Relaxed structures: Cmc21 Ge2ON2(110) on F-43m AlP(110)

3 cells of Ge2ON2(110) on 4 of AlP(110), with [1-10] along [001]; the film is strained by +0.8% and −0.1% in the plane and +0.1% along its normal. The learned potential PET-MAD placed the film on the substrate, for up to three pairs of terminations. DFT then relaxed up to 6 Å on each side of the interface, with the rest of the substrate held and the rest of the film rigid, and the same atoms of each slab alone.

The strained slab of Cmc21 Ge2ON2(110) alone (48 Ge, 48 N and 24 O atoms), relaxed in r2SCAN+rVV10:
120
Lattice="0 5.4636 0 -15.4534 0 0 0 0 32" pbc="T T F"
N -10.564 3.035 7.034
N -5.413 3.035 7.034
N -0.262 3.035 7.034
O -12.944 1.161 7.478
O -7.793 1.161 7.478
O -2.642 1.161 7.478
Ge -12.2 2.723 7.458
Ge -7.049 2.723 7.458
Ge -1.898 2.723 7.458
N -13.215 3.948 8.273
N -8.064 3.948 8.273
N -2.913 3.948 8.273
Ge -15.02 3.761 8.518
Ge -9.869 3.761 8.518
Ge -4.718 3.761 8.518
Ge -12.42 0.044 8.777
Ge -7.269 0.044 8.777
Ge -2.118 0.044 8.777
N -10.623 5.382 9.033
N -5.472 5.382 9.033
N -0.321 5.382 9.033
O -15.328 2.719 9.94
O -10.177 2.719 9.94
O -5.026 2.719 9.94
N -13.196 0.669 10.302
N -8.044 0.669 10.302
N -2.893 0.669 10.302
Ge -14.994 1.029 10.279
Ge -9.843 1.029 10.279
Ge -4.692 1.029 10.279
Ge -12.412 0.378 11.932
Ge -7.261 0.378 11.932
Ge -2.11 0.378 11.932
N -10.618 0.714 11.911
N -5.467 0.714 11.911
N -0.315 0.714 11.911
O -12.775 4.17 12.336
O -7.623 4.17 12.336
O -2.472 4.17 12.336
N -13.196 1.484 13.162
N -8.045 1.484 13.162
N -2.894 1.484 13.162
Ge -14.989 1.314 13.454
Ge -9.837 1.314 13.454
Ge -4.686 1.314 13.454
Ge -12.412 3.064 13.652
Ge -7.261 3.064 13.652
Ge -2.11 3.064 13.652
N -10.619 2.896 13.944
N -5.468 2.896 13.944
N -0.317 2.896 13.944
O -15.352 0.21 14.771
O -10.201 0.21 14.771
O -5.05 0.21 14.771
N -13.196 3.667 15.193
N -8.045 3.667 15.193
N -2.893 3.667 15.193
Ge -14.989 4.003 15.174
Ge -9.837 4.003 15.174
Ge -4.686 4.003 15.174
Ge -12.412 3.396 16.827
Ge -7.261 3.396 16.827
Ge -2.11 3.396 16.827
N -10.62 3.733 16.807
N -5.469 3.733 16.807
N -0.318 3.733 16.807
O -12.775 1.726 17.23
O -7.623 1.726 17.23
O -2.472 1.726 17.23
N -13.196 4.503 18.057
N -8.045 4.503 18.057
N -2.894 4.503 18.057
Ge -14.989 4.333 18.349
Ge -9.837 4.333 18.349
Ge -4.686 4.333 18.349
Ge -12.412 0.62 18.547
Ge -7.261 0.62 18.547
Ge -2.11 0.62 18.547
N -10.619 0.451 18.839
N -5.468 0.451 18.839
N -0.317 0.451 18.839
O -15.352 3.229 19.665
O -10.201 3.229 19.665
O -5.05 3.229 19.665
N -13.196 1.222 20.088
N -8.045 1.222 20.088
N -2.893 1.222 20.088
Ge -14.989 1.558 20.068
Ge -9.837 1.558 20.068
Ge -4.686 1.558 20.068
Ge -12.418 0.898 21.714
Ge -7.267 0.898 21.714
Ge -2.115 0.898 21.714
N -10.62 1.254 21.697
N -5.469 1.254 21.697
N -0.318 1.254 21.697
O -12.75 4.672 22.047
O -7.599 4.672 22.047
O -2.448 4.672 22.047
N -13.198 2.008 22.956
N -8.047 2.008 22.956
N -2.896 2.008 22.956
Ge -14.995 1.881 23.221
Ge -9.844 1.881 23.221
Ge -4.693 1.881 23.221
Ge -12.445 3.627 23.466
Ge -7.294 3.627 23.466
Ge -2.142 3.627 23.466
N -10.638 3.445 23.712
N -5.487 3.445 23.712
N -0.336 3.445 23.712
O -10.347 0.771 24.534
O -5.196 0.771 24.534
O -0.045 0.771 24.534
Ge -14.781 4.66 24.532
Ge -9.63 4.66 24.532
Ge -4.479 4.66 24.532
N -13.151 4.332 24.955
N -8 4.332 24.955
N -2.849 4.332 24.955
